Relaxed crystal structures

MgMn2N2 (C2/m), relaxed in r2SCAN+rVV10:
{"group": "C2/m", "cell": {"a": 5.099, "b": 2.93, "c": 7.181, "beta": 94.07}, "sites": [["Mg", "2a", 0, 0, 0], ["Mn", "4i", 0.3631, 0, 0.3305], ["N", "4i", 0.3129, 0, 0.8103]]}

SrMn2N2 (P-3m1), relaxed in r2SCAN+rVV10:
{"group": "P-3m1", "cell": {"a": 3.582, "c": 6.147}, "sites": [["Sr", "1a", 0, 0, 0], ["Mn", "2d", "1/3", "2/3", 0.6165], ["N", "2d", "1/3", "2/3", 0.2874]]}

MgMn2P2 (P-3m1), relaxed in r2SCAN+rVV10:
{"group": "P-3m1", "cell": {"a": 3.959, "c": 6.359}, "sites": [["Mg", "1a", 0, 0, 0], ["Mn", "2d", "1/3", "2/3", 0.6352], ["P", "2d", "1/3", "2/3", 0.2471]]}

BaMn2N2 (P-3m1), relaxed in r2SCAN+rVV10:
{"group": "P-3m1", "cell": {"a": 3.536, "c": 6.693}, "sites": [["Ba", "1a", 0, 0, 0], ["Mn", "2d", "1/3", "2/3", 0.6165], ["N", "2d", "1/3", "2/3", 0.3137]]}
